Relaxed structures from a DFT study of Ru on Au's site at the top of the slip by 1/6[11-2] on (111) in Au (Fm-3m)

They can include metastable forms and reference structures, such as a clean host or a free molecule. Learned potentials proposed many of the starting structures, and made any amorphous part.

A guest at one site (Au107Ru, net moment 1.9 μB), relaxed in r2SCAN with the slip held:
108
Lattice="8.7494 -5.0515 0 0 10.1029 0 0.802 0.4631 21.5242" pbc="T T T"
Au 5.83 -1.683 1.142
Au 8.748 -1.684 1.143
Au 1.459 0.842 1.146
Au 4.374 0.843 1.146
Au 7.292 0.842 1.14
Au 2.917 3.366 1.146
Au 5.835 3.369 1.144
Au 8.75 3.369 1.145
Au 1.458 5.89 1.142
Au 4.375 5.894 1.14
Au 7.293 5.893 1.145
Au 2.916 8.418 1.143
Au 8.748 -3.367 3.528
Au 4.367 -0.838 3.533
Au 7.287 -0.841 3.522
Au 2.917 1.684 3.533
Au 5.837 1.686 3.522
Au 8.749 1.682 3.523
Au 1.458 4.201 3.533
Au 4.379 4.212 3.522
Au 7.299 4.214 3.539
Au 2.915 6.732 3.522
Au 5.831 6.736 3.523
Au 1.458 9.26 3.528
Au 7.276 -2.518 5.899
Au 2.901 0.007 5.929
Au 5.824 0.007 5.908
Au 8.744 -0.006 5.905
Au 1.457 2.509 5.929
Au 4.389 2.534 5.898
Au 7.299 2.531 5.913
Au 2.918 5.041 5.908
Au 5.842 5.056 5.913
Au 8.772 5.064 5.936
Au 1.457 7.56 5.899
Au 4.367 7.576 5.905
Au 5.826 -1.687 8.292
Au 8.757 -1.708 8.285
Au 4.339 0.837 8.298
Au 7.285 0.846 8.291
Ru 1.477 0.853 8.291
Au 2.894 3.339 8.298
Au 5.831 3.367 8.296
Au 8.777 3.4 8.298
Au 1.452 5.889 8.292
Au 4.375 5.886 8.291
Au 7.333 5.901 8.298
Au 2.9 8.437 8.285
Au 6.633 -2.901 10.747
Au 2.247 -0.368 10.708
Au 5.177 -0.38 10.746
Au 8.097 -0.38 10.735
Au 0.805 2.13 10.708
Au 3.719 2.147 10.744
Au 6.639 2.146 10.745
Au 2.259 4.673 10.746
Au 5.178 4.676 10.745
Au 8.093 4.672 10.749
Au 0.804 7.195 10.747
Au 3.72 7.202 10.735
Au 5.18 -2.064 13.133
Au 8.101 -2.063 13.124
Au 0.805 0.465 13.128
Au 3.715 0.458 13.129
Au 6.635 0.461 13.132
Au 2.254 2.988 13.129
Au 5.17 2.985 13.129
Au 8.092 2.989 13.137
Au 0.802 5.518 13.133
Au 3.717 5.515 13.132
Au 6.635 5.514 13.137
Au 2.264 8.047 13.124
Au 8.095 -3.747 15.513
Au 3.72 -1.222 15.515
Au 6.636 -1.222 15.515
Au 2.263 1.306 15.514
Au 5.177 1.304 15.516
Au 8.092 1.304 15.517
Au 0.802 3.832 15.515
Au 3.718 3.831 15.516
Au 6.631 3.828 15.514
Au 2.26 6.358 15.515
Au 5.175 6.356 15.517
Au 0.803 8.884 15.513
Au 6.635 -2.904 17.897
Au 2.26 -0.378 17.897
Au 5.175 -0.378 17.9
Au 8.092 -0.38 17.901
Au 0.803 2.147 17.897
Au 3.719 2.147 17.899
Au 6.636 2.148 17.9
Au 2.26 4.671 17.9
Au 5.178 4.673 17.9
Au 8.094 4.673 17.895
Au 0.803 7.198 17.897
Au 3.717 7.198 17.901
Au 5.178 -2.062 20.282
Au 8.094 -2.065 20.283
Au 0.801 0.463 20.283
Au 3.718 0.463 20.285
Au 6.634 0.463 20.284
Au 2.26 2.988 20.285
Au 5.177 2.989 20.284
Au 8.093 2.99 20.283
Au 0.803 5.515 20.282
Au 3.718 5.514 20.284
Au 6.636 5.514 20.283
Au 2.259 8.042 20.283

A guest at one site (Au107Ru, net moment 1.9 μB), relaxed in r2SCAN with the slip held:
108
Lattice="8.7494 -5.0515 0 0 10.1029 0 0.802 0.4631 21.5242" pbc="T T T"
Au 5.832 -1.689 1.139
Au 8.746 -1.681 1.14
Au 5.833 3.368 1.15
Au 8.754 3.37 1.139
Au 1.453 5.896 1.139
Au 7.296 5.896 1.139
Au 2.917 8.415 1.14
Au 1.467 0.847 1.156
Au 4.375 0.841 1.15
Au 7.283 0.846 1.154
Au 2.916 3.368 1.15
Au 4.374 5.884 1.154
Au 8.757 -3.359 3.528
Au 4.374 -0.862 3.515
Au 7.28 -0.84 3.527
Au 5.817 1.694 3.549
Au 8.742 1.692 3.527
Au 1.441 4.219 3.515
Au 4.375 4.19 3.549
Au 7.309 4.22 3.514
Au 2.912 6.724 3.527
Au 5.836 6.724 3.527
Au 1.469 9.263 3.528
Au 2.934 1.694 3.551
Au 7.291 -2.525 5.904
Au 2.931 0.027 5.905
Au 5.817 0.029 5.902
Au 8.75 -0.001 5.902
Au 1.488 2.525 5.905
Ru 4.373 2.525 5.898
Au 7.261 2.526 5.902
Au 2.933 5.023 5.902
Au 5.818 5.025 5.902
Au 8.749 5.051 5.904
Au 1.459 7.577 5.904
Au 4.374 7.578 5.902
Au 5.839 -1.671 8.284
Au 8.763 -1.693 8.291
Au 1.433 0.828 8.303
Au 7.313 0.829 8.297
Au 4.376 0.864 8.263
Au 2.937 3.358 8.263
Au 5.811 3.355 8.261
Au 8.737 3.356 8.289
Au 1.473 5.892 8.284
Au 4.374 5.919 8.297
Au 7.275 5.889 8.289
Au 2.915 8.435 8.291
Au 6.629 -2.901 10.742
Au 5.172 -0.371 10.731
Au 8.092 -0.384 10.747
Au 3.718 2.147 10.737
Au 6.638 2.154 10.734
Au 2.264 4.665 10.731
Au 5.185 4.672 10.734
Au 8.096 4.674 10.739
Au 0.802 7.191 10.742
Au 3.713 7.2 10.747
Au 2.26 -0.38 10.752
Au 0.801 2.148 10.752
Au 5.176 -2.061 13.135
Au 8.09 -2.063 13.139
Au 0.798 0.461 13.136
Au 3.72 0.465 13.133
Au 6.635 0.464 13.128
Au 2.263 2.989 13.133
Au 5.179 2.99 13.129
Au 8.094 2.988 13.134
Au 0.803 5.513 13.135
Au 3.72 5.514 13.128
Au 6.635 5.516 13.134
Au 2.259 8.038 13.139
Au 8.094 -3.746 15.521
Au 3.719 -1.221 15.516
Au 6.633 -1.22 15.519
Au 2.261 1.305 15.515
Au 5.178 1.306 15.515
Au 8.091 1.305 15.518
Au 0.802 3.831 15.516
Au 3.72 3.831 15.515
Au 6.635 3.831 15.515
Au 2.26 6.354 15.519
Au 5.176 6.355 15.518
Au 0.803 8.882 15.521
Au 6.634 -2.905 17.902
Au 2.261 -0.377 17.902
Au 5.176 -0.377 17.902
Au 8.094 -0.378 17.899
Au 0.804 2.147 17.902
Au 3.718 2.147 17.9
Au 6.634 2.148 17.904
Au 2.261 4.671 17.902
Au 5.177 4.671 17.904
Au 8.092 4.672 17.902
Au 0.801 7.198 17.902
Au 3.719 7.198 17.899
Au 5.176 -2.066 20.284
Au 8.094 -2.062 20.281
Au 0.804 0.464 20.285
Au 3.72 0.465 20.289
Au 6.634 0.463 20.287
Au 2.262 2.989 20.289
Au 5.176 2.989 20.289
Au 8.092 2.989 20.288
Au 0.798 5.516 20.284
Au 3.718 5.514 20.287
Au 6.635 5.513 20.288
Au 2.261 8.041 20.281

A guest at one site (Au107Ru, net moment 1.9 μB), relaxed in r2SCAN with the slip held:
108
Lattice="8.7494 -5.0515 0 0 10.1029 0 0.802 0.4631 21.5242" pbc="T T T"
Au 5.821 -1.682 1.146
Au 8.732 -1.674 1.134
Au 7.283 0.851 1.145
Au 5.851 3.378 1.132
Au 8.761 3.37 1.146
Au 1.454 5.882 1.146
Au 4.378 5.882 1.145
Au 7.299 5.902 1.146
Au 2.916 8.399 1.134
Au 1.476 0.852 1.17
Au 4.358 0.852 1.17
Au 2.917 3.348 1.17
Au 8.78 -3.368 3.522
Au 4.359 -0.814 3.521
Au 7.291 -0.842 3.521
Ru 2.917 1.684 3.521
Au 5.802 1.684 3.521
Au 8.75 1.683 3.521
Au 1.474 4.182 3.521
Au 4.36 4.183 3.521
Au 7.291 4.21 3.522
Au 2.916 6.735 3.521
Au 5.833 6.736 3.521
Au 1.473 9.288 3.522
Au 7.3 -2.535 5.898
Au 2.916 0.021 5.873
Au 5.85 -0.011 5.908
Au 8.761 -0.002 5.896
Au 1.476 2.515 5.873
Au 4.358 2.516 5.873
Au 7.284 2.516 5.897
Au 5.821 5.05 5.897
Au 8.73 5.041 5.912
Au 2.916 5.072 5.908
Au 1.455 7.589 5.898
Au 4.379 7.589 5.896
Au 5.84 -1.686 8.295
Au 8.76 -1.687 8.276
Au 1.456 0.841 8.282
Au 4.375 0.841 8.283
Au 7.295 0.838 8.291
Au 2.916 3.368 8.283
Au 5.822 3.362 8.275
Au 8.744 3.365 8.296
Au 1.46 5.901 8.295
Au 4.373 5.899 8.291
Au 7.286 5.89 8.296
Au 2.919 8.43 8.276
Au 6.631 -2.906 10.75
Au 2.26 -0.378 10.738
Au 5.179 -0.376 10.745
Au 8.094 -0.384 10.741
Au 0.803 2.146 10.738
Au 3.719 2.147 10.74
Au 6.636 2.149 10.74
Au 2.264 4.673 10.745
Au 5.18 4.673 10.74
Au 8.092 4.672 10.749
Au 0.799 7.195 10.75
Au 3.715 7.201 10.741
Au 5.174 -2.063 13.137
Au 8.094 -2.062 13.133
Au 0.803 0.464 13.133
Au 3.719 0.464 13.133
Au 6.634 0.464 13.136
Au 2.261 2.989 13.133
Au 5.177 2.989 13.132
Au 8.094 2.989 13.14
Au 0.801 5.512 13.137
Au 3.719 5.513 13.136
Au 6.635 5.515 13.14
Au 2.261 8.04 13.133
Au 8.095 -3.746 15.52
Au 3.718 -1.219 15.52
Au 6.636 -1.22 15.518
Au 2.26 1.305 15.518
Au 5.175 1.306 15.522
Au 8.093 1.304 15.52
Au 0.803 3.829 15.52
Au 3.719 3.829 15.522
Au 6.634 3.83 15.521
Au 2.261 6.357 15.518
Au 5.176 6.356 15.52
Au 0.803 8.884 15.52
Au 6.636 -2.904 17.899
Au 2.262 -0.377 17.907
Au 5.176 -0.379 17.905
Au 8.089 -0.378 17.903
Au 0.804 2.147 17.907
Au 3.718 2.147 17.908
Au 6.634 2.147 17.906
Au 2.26 4.672 17.905
Au 5.176 4.671 17.906
Au 8.096 4.674 17.903
Au 0.802 7.199 17.899
Au 3.718 7.194 17.903
Au 5.176 -2.068 20.281
Au 8.089 -2.06 20.282
Au 0.81 0.468 20.298
Au 3.719 0.462 20.294
Au 6.627 0.467 20.297
Au 2.26 2.989 20.294
Au 5.177 2.989 20.293
Au 8.098 2.991 20.282
Au 0.797 5.517 20.281
Au 3.718 5.505 20.297
Au 6.64 5.517 20.282
Au 2.261 8.035 20.282

A guest at one site (Au107Ru, net moment 1.8 μB), relaxed in r2SCAN with the slip held:
108
Lattice="8.7494 -5.0515 0 0 10.1029 0 0.802 0.4631 21.5242" pbc="T T T"
Au 5.833 -1.684 1.14
Au 8.765 -1.711 1.14
Ru 1.458 0.842 1.14
Au 4.344 0.842 1.14
Au 7.291 0.841 1.14
Au 2.902 3.341 1.14
Au 5.833 3.368 1.14
Au 8.764 3.394 1.14
Au 1.458 5.893 1.14
Au 4.374 5.894 1.14
Au 7.322 5.893 1.14
Au 2.901 8.446 1.14
Au 8.767 -3.378 3.491
Au 4.392 -0.852 3.527
Au 7.303 -0.844 3.515
Au 2.898 1.673 3.492
Au 5.825 1.675 3.515
Au 8.746 1.696 3.516
Au 1.458 4.23 3.527
Au 4.363 4.207 3.515
Au 7.273 4.199 3.529
Au 2.92 6.746 3.515
Au 5.841 6.726 3.516
Au 1.458 9.281 3.491
Au 7.3 -2.531 5.888
Au 2.918 -0.001 5.892
Au 5.836 -0.003 5.903
Au 8.75 0.005 5.903
Au 1.458 2.527 5.892
Au 4.366 2.521 5.887
Au 7.286 2.523 5.904
Au 5.828 5.049 5.904
Au 2.916 5.056 5.903
Au 8.75 5.052 5.893
Au 1.458 7.587 5.888
Au 4.379 7.575 5.903
Au 5.836 -1.685 8.29
Au 8.749 -1.683 8.287
Au 1.459 0.842 8.284
Au 4.373 0.841 8.288
Au 7.291 0.843 8.294
Au 2.915 3.366 8.288
Au 5.83 3.366 8.289
Au 8.75 3.369 8.288
Au 1.459 5.897 8.29
Au 4.375 5.893 8.294
Au 7.293 5.893 8.288
Au 2.916 8.418 8.287
Au 6.635 -2.903 10.745
Au 2.26 -0.378 10.742
Au 5.175 -0.379 10.746
Au 8.094 -0.379 10.747
Au 0.803 2.146 10.742
Au 3.72 2.147 10.744
Au 6.635 2.148 10.747
Au 2.26 4.671 10.746
Au 5.178 4.672 10.747
Au 8.092 4.672 10.744
Au 0.803 7.198 10.745
Au 3.718 7.199 10.747
Au 5.177 -2.062 13.136
Au 8.094 -2.064 13.138
Au 0.801 0.463 13.137
Au 3.717 0.464 13.14
Au 6.634 0.463 13.138
Au 2.26 2.987 13.14
Au 5.176 2.988 13.139
Au 8.094 2.99 13.138
Au 0.803 5.515 13.136
Au 3.718 5.514 13.138
Au 6.636 5.514 13.138
Au 2.26 8.042 13.138
Au 8.095 -3.746 15.525
Au 3.718 -1.221 15.523
Au 6.631 -1.219 15.521
Au 2.26 1.305 15.526
Au 5.175 1.305 15.525
Au 8.094 1.305 15.518
Au 0.802 3.83 15.523
Au 3.718 3.829 15.525
Au 6.637 3.832 15.522
Au 2.26 6.353 15.521
Au 5.177 6.357 15.518
Au 0.804 8.884 15.525
Au 6.631 -2.902 17.901
Au 2.261 -0.38 17.912
Au 5.168 -0.375 17.916
Au 8.088 -0.377 17.899
Au 0.802 2.148 17.912
Au 3.719 2.147 17.911
Au 6.639 2.149 17.9
Au 2.26 4.663 17.916
Au 5.181 4.675 17.9
Au 8.102 4.677 17.916
Au 0.803 7.194 17.901
Au 3.718 7.193 17.899
Au 5.165 -2.061 20.289
Au 8.075 -2.052 20.277
Au 0.82 0.473 20.312
Au 3.701 0.473 20.313
Au 6.627 0.472 20.288
Au 2.261 2.969 20.313
Au 5.195 2.999 20.275
Au 8.105 2.991 20.288
Au 0.798 5.503 20.289
Au 3.722 5.503 20.288
Au 6.643 5.523 20.288
Au 2.26 8.02 20.277

A guest at one site (Au107Ru, net moment 1.8 μB), relaxed in r2SCAN with the slip held:
108
Lattice="8.7494 -5.0515 0 0 10.1029 0 0.802 0.4631 21.5242" pbc="T T T"
Au 5.844 -1.686 1.133
Au 8.749 -1.663 1.145
Au 1.44 0.832 1.109
Au 4.367 0.833 1.134
Au 7.288 0.853 1.134
Au 2.905 3.366 1.134
Au 5.815 3.357 1.147
Au 8.749 3.388 1.109
Au 1.462 5.904 1.133
Au 4.383 5.885 1.134
Au 7.308 5.883 1.109
Au 2.934 8.409 1.145
Au 8.749 -3.367 3.51
Au 4.378 -0.845 3.521
Au 7.291 -0.837 3.522
Au 2.908 1.679 3.505
Au 5.828 1.681 3.522
Au 8.75 1.693 3.506
Au 1.458 4.214 3.521
Au 4.37 4.207 3.522
Au 7.291 4.209 3.51
Au 2.921 6.733 3.522
Au 5.842 6.731 3.506
Au 1.459 9.26 3.51
Au 7.292 -2.526 5.899
Au 2.915 0 5.897
Au 5.832 0 5.904
Au 8.75 0.004 5.9
Au 1.457 2.524 5.897
Au 4.372 2.524 5.9
Au 7.292 2.527 5.897
Au 2.916 5.051 5.904
Au 5.834 5.051 5.897
Au 8.75 5.052 5.896
Au 1.459 7.578 5.899
Au 4.378 7.575 5.9
Au 5.831 -1.685 8.293
Au 8.751 -1.685 8.291
Au 1.46 0.843 8.291
Au 4.374 0.843 8.293
Au 7.291 0.841 8.292
Au 2.918 3.367 8.293
Au 5.835 3.369 8.289
Au 8.75 3.369 8.29
Au 1.456 5.893 8.293
Au 4.373 5.894 8.292
Au 7.292 5.893 8.29
Au 2.916 8.421 8.291
Au 6.636 -2.906 10.749
Au 2.259 -0.379 10.75
Au 5.178 -0.379 10.748
Au 8.095 -0.378 10.747
Au 0.802 2.146 10.75
Au 6.634 2.148 10.746
Au 2.261 4.674 10.748
Au 5.177 4.671 10.746
Au 8.092 4.672 10.749
Au 0.801 7.2 10.749
Au 3.72 7.2 10.747
Au 3.717 2.146 10.751
Au 5.173 -2.061 13.14
Au 8.093 -2.064 13.141
Au 0.802 0.463 13.144
Au 3.717 0.463 13.143
Au 6.636 0.464 13.136
Au 2.26 2.988 13.143
Au 5.18 2.99 13.14
Au 8.094 2.99 13.143
Au 0.802 5.51 13.14
Au 3.719 5.515 13.136
Au 6.637 5.515 13.143
Au 2.259 8.041 13.141
Au 8.093 -3.746 15.53
Au 3.71 -1.216 15.534
Au 6.63 -1.218 15.518
Au 2.26 1.305 15.53
Au 5.181 1.308 15.518
Au 8.094 1.3 15.519
Au 0.802 3.821 15.534
Au 3.723 3.833 15.518
Au 6.643 3.836 15.535
Au 2.26 6.351 15.518
Au 5.173 6.359 15.519
Au 0.802 8.881 15.53
Au 6.617 -2.894 17.895
Au 2.243 -0.369 17.93
Au 5.168 -0.37 17.906
Au 8.089 -0.39 17.907
Au 0.802 2.127 17.93
Au 6.646 2.149 17.906
Au 3.736 2.157 17.893
Au 2.264 4.661 17.906
Au 5.184 4.682 17.906
Au 8.111 4.683 17.931
Au 0.802 7.178 17.895
Au 3.707 7.2 17.907
Au 5.177 -2.063 20.282
Au 8.109 -2.09 20.282
Ru 0.802 0.463 20.282
Au 3.688 0.463 20.282
Au 6.635 0.463 20.282
Au 2.245 2.962 20.282
Au 5.177 2.989 20.282
Au 8.108 3.015 20.282
Au 0.802 5.515 20.282
Au 3.718 5.515 20.282
Au 6.666 5.514 20.282
Au 2.244 8.068 20.282
